Relaxed structures: P6/mmm ThIr5(0001) on P63/mmc GaS(0001)

3 cells of ThIr5(0001) on 7 of GaS(0001), with [10-10] along [5-4-10]; the film is strained by +3.5% and +3.5% in the plane and −2.5% along its normal. The learned potential PET-MAD placed the film on the substrate, for up to three pairs of terminations. DFT then relaxed up to 6 Å on each side of the interface, with the rest of the substrate held and the rest of the film rigid, and the same atoms of each slab alone.

The strained slab of P6/mmm ThIr5(0001) alone (45 Ir and 9 Th atoms), relaxed in r2SCAN+rVV10:
54
Lattice="-1.7892 9.2969 0 -7.1568 -6.198 0 0 0 24" pbc="T T F"
Ir -5.338 -4.144 6.707
Ir -3.549 1.021 6.707
Ir -1.76 6.186 6.707
Ir -4.44 -1.564 6.959
Ir -6.234 0.501 6.976
Ir -0.867 1.534 6.976
Ir -8.018 2.568 6.959
Ir -2.651 3.601 6.959
Ir -4.445 5.666 6.976
Th -7.127 -2.087 8.425
Th -1.759 -1.054 8.425
Th -5.338 3.078 8.425
Ir -6.287 -5.018 8.904
Ir -4.388 -3.281 8.906
Ir -4.497 0.147 8.904
Ir -7.966 0.85 8.906
Ir -2.599 1.883 8.906
Ir -2.708 5.312 8.904
Ir -6.234 0.492 10.787
Ir -0.866 1.525 10.787
Ir -4.444 5.657 10.787
Ir -4.422 -1.56 10.945
Ir -8 2.572 10.945
Ir -2.633 3.605 10.945
Ir -5.34 -4.139 11.16
Ir -3.55 1.026 11.16
Ir -1.761 6.191 11.16
Th -7.114 -2.091 12.751
Th -1.747 -1.058 12.751
Th -5.325 3.074 12.751
Ir -6.723 -5.126 13.097
Ir -3.956 -3.194 13.096
Ir -4.933 0.039 13.097
Ir -7.534 0.938 13.096
Ir -2.166 1.971 13.096
Ir -3.144 5.204 13.097
Ir -5.399 -4.011 15.063
Ir -4.297 -1.495 15.059
Ir -3.61 1.154 15.063
Ir -7.876 2.637 15.059
Ir -2.508 3.67 15.059
Ir -1.821 6.319 15.063
Ir -6.241 0.464 15.368
Ir -0.874 1.497 15.368
Ir -4.452 5.629 15.368
Th -7.119 -2.065 16.835
Th -1.751 -1.032 16.835
Th -5.329 3.1 16.835
Ir -4.594 -2.883 17.312
Ir -4.258 -0.122 17.312
Ir -8.172 1.249 17.312
Ir -2.805 2.282 17.312
Ir -7.836 4.01 17.312
Ir -2.468 5.043 17.312

The interface (42 Ga, 45 Ir, 42 S and 9 Th atoms), relaxed in r2SCAN+rVV10:
138
Lattice="-1.7892 9.2969 0 -7.1568 -6.198 0 0 0 46.08" pbc="T T F"
S -7.157 -4.129 6.588
S -5.368 -1.03 6.588
S -1.789 -1.03 6.588
S -7.157 2.069 6.588
S -3.578 2.069 6.588
S -5.367 5.168 6.588
S -1.789 5.168 6.588
Ga -7.157 -2.063 7.668
Ga -3.579 -2.063 7.668
Ga -5.368 1.036 7.668
Ga -1.789 1.036 7.668
Ga -7.157 4.135 7.668
Ga -3.579 4.135 7.668
Ga -1.789 7.234 7.668
Ga -7.155 -2.067 10.114
Ga -3.576 -2.066 10.114
Ga -5.366 1.032 10.114
Ga -1.787 1.032 10.114
Ga -7.155 4.131 10.114
Ga -3.576 4.131 10.114
Ga -1.787 7.23 10.114
S -7.157 -4.132 11.19
S -5.368 -1.033 11.19
S -1.789 -1.033 11.19
S -7.157 2.066 11.19
S -3.578 2.066 11.19
S -5.368 5.165 11.19
S -1.789 5.165 11.19
S -7.157 -2.066 14.341
S -3.578 -2.066 14.341
S -5.368 1.033 14.341
S -1.789 1.033 14.341
S -7.157 4.132 14.341
S -3.578 4.132 14.341
S -1.789 7.231 14.341
Ga -7.157 -4.132 15.415
Ga -5.368 -1.033 15.415
Ga -1.789 -1.033 15.415
Ga -7.157 2.066 15.415
Ga -3.578 2.066 15.415
Ga -5.368 5.165 15.415
Ga -1.789 5.165 15.415
Ga -7.157 -4.132 17.852
Ga -5.368 -1.033 17.852
Ga -1.789 -1.033 17.852
Ga -7.157 2.066 17.852
Ga -3.578 2.066 17.852
Ga -5.368 5.165 17.852
Ga -1.789 5.165 17.852
S -7.157 -2.066 18.925
S -3.578 -2.066 18.925
S -5.368 1.033 18.925
S -1.789 1.033 18.925
S -7.157 4.132 18.925
S -3.578 4.132 18.925
S -1.789 7.231 18.925
S -7.157 -4.132 22.077
S -5.368 -1.033 22.077
S -1.789 -1.033 22.077
S -7.157 2.066 22.077
S -3.578 2.066 22.077
S -5.368 5.165 22.077
S -1.789 5.165 22.077
Ga -5.364 1.026 23.128
Ga -7.158 4.14 23.117
Ga -3.578 4.118 23.139
Ga -1.798 7.237 23.135
Ga -7.16 -2.067 23.163
Ga -3.575 -2.062 23.188
Ga -1.785 1.037 23.173
Ga -7.12 4.248 25.533
Ga -7.115 -2.006 25.62
Ga -5.324 1.017 25.557
Ga -3.572 4.084 25.575
Ga -1.855 7.31 25.563
Ga -3.572 -1.918 25.705
Ga -1.741 1.091 25.655
S -7.132 2.131 26.526
S -5.293 5.179 26.672
S -1.854 5.244 26.653
S -7.017 -4.055 26.821
S -3.597 1.986 26.839
S -5.519 -0.898 26.915
S -1.653 -0.866 26.927
Ir -6.059 -4.392 28.943
Ir -4.024 1.061 28.929
Ir -4.97 4.861 28.897
Ir -2.217 5.57 28.885
Ir -6.581 -0.641 28.951
Ir -1.165 0.117 28.967
Th -3.621 -1.825 29.441
Th -7.104 2.121 29.511
Th -1.78 3.003 29.551
Ir -6.236 -2.506 30.927
Ir -4.529 2.711 30.949
Ir -2.697 7.744 30.955
Ir -3.569 5.214 31.144
Ir -7.176 -5.1 31.234
Ir -8.043 -0.382 31.181
Ir -5.303 0.026 31.167
Ir -2.667 0.622 31.216
Ir -6.28 4.724 31.169
Ir -6.041 -3.813 33.178
Ir -6.57 -1.199 33.168
Ir -1.179 -0.246 33.168
Ir -4.287 1.373 33.161
Ir -4.777 4.01 33.189
Ir -2.499 6.425 33.2
Th -3.643 -1.96 33.502
Th -7.205 2.131 33.526
Th -1.825 3.139 33.545
Ir -7.107 -5.243 35.349
Ir -6.517 -2.557 35.344
Ir -8.052 -0.258 35.348
Ir -5.317 -0.078 35.349
Ir -2.685 0.775 35.348
Ir -4.728 2.608 35.344
Ir -6.263 4.907 35.348
Ir -3.528 5.087 35.349
Ir -2.938 7.773 35.344
Ir -6.032 -4.08 37.436
Ir -6.63 -0.994 37.437
Ir -1.262 0.039 37.437
Ir -4.243 1.085 37.436
Ir -4.841 4.171 37.437
Ir -2.454 6.25 37.436
Th -3.633 -2.035 37.751
Th -7.211 2.097 37.751
Th -1.843 3.13 37.751
Ir -7.183 -5.161 39.479
Ir -6.348 -2.539 39.487
Ir -8.112 -0.45 39.483
Ir -5.394 0.004 39.479
Ir -2.744 0.583 39.483
Ir -4.559 2.626 39.487
Ir -6.323 4.715 39.483
Ir -3.605 5.169 39.479
Ir -2.77 7.791 39.487

The strained slab of P6/mmm ThIr5(0001) alone (45 Ir and 9 Th atoms), relaxed in r2SCAN+rVV10:
54
Lattice="-1.7892 9.2969 0 -7.1568 -6.198 0 0 0 24" pbc="T T F"
Ir -5.705 -3.803 6.781
Ir -7.125 -1.384 6.783
Ir -1.757 -0.351 6.783
Ir -3.916 1.362 6.781
Ir -5.336 3.781 6.783
Ir -2.127 6.526 6.781
Th -3.736 -2.072 7.181
Th -7.314 2.06 7.181
Th -1.946 3.093 7.181
Ir -7.309 -5.166 8.691
Ir -5.52 -0.001 8.691
Ir -3.731 5.164 8.691
Ir -6.424 -2.582 9.023
Ir -8.2 -0.502 9.027
Ir -2.833 0.531 9.027
Ir -4.634 2.583 9.023
Ir -6.411 4.663 9.027
Ir -2.845 7.748 9.023
Ir -6.305 -4.331 10.961
Ir -6.493 -0.889 10.964
Ir -1.125 0.144 10.964
Ir -4.516 0.834 10.961
Ir -4.704 4.276 10.964
Ir -2.726 5.999 10.961
Th -3.718 -2.084 11.267
Th -7.297 2.048 11.267
Th -1.929 3.081 11.267
Ir -7.159 -5.342 13.127
Ir -6.57 -2.656 13.122
Ir -8.105 -0.357 13.126
Ir -5.37 -0.177 13.127
Ir -2.737 0.676 13.126
Ir -4.78 2.509 13.122
Ir -6.316 4.808 13.126
Ir -3.581 4.988 13.127
Ir -2.991 7.674 13.122
Ir -6.085 -4.179 15.214
Ir -6.683 -1.093 15.215
Ir -1.315 -0.06 15.215
Ir -4.296 0.986 15.214
Ir -4.894 4.072 15.215
Ir -2.506 6.151 15.214
Th -3.685 -2.134 15.529
Th -7.264 1.998 15.529
Th -1.896 3.031 15.529
Ir -7.236 -5.26 17.257
Ir -6.401 -2.638 17.265
Ir -8.165 -0.55 17.261
Ir -5.447 -0.095 17.257
Ir -2.797 0.483 17.261
Ir -4.612 2.527 17.265
Ir -6.376 4.615 17.261
Ir -3.658 5.07 17.257
Ir -2.823 7.692 17.265
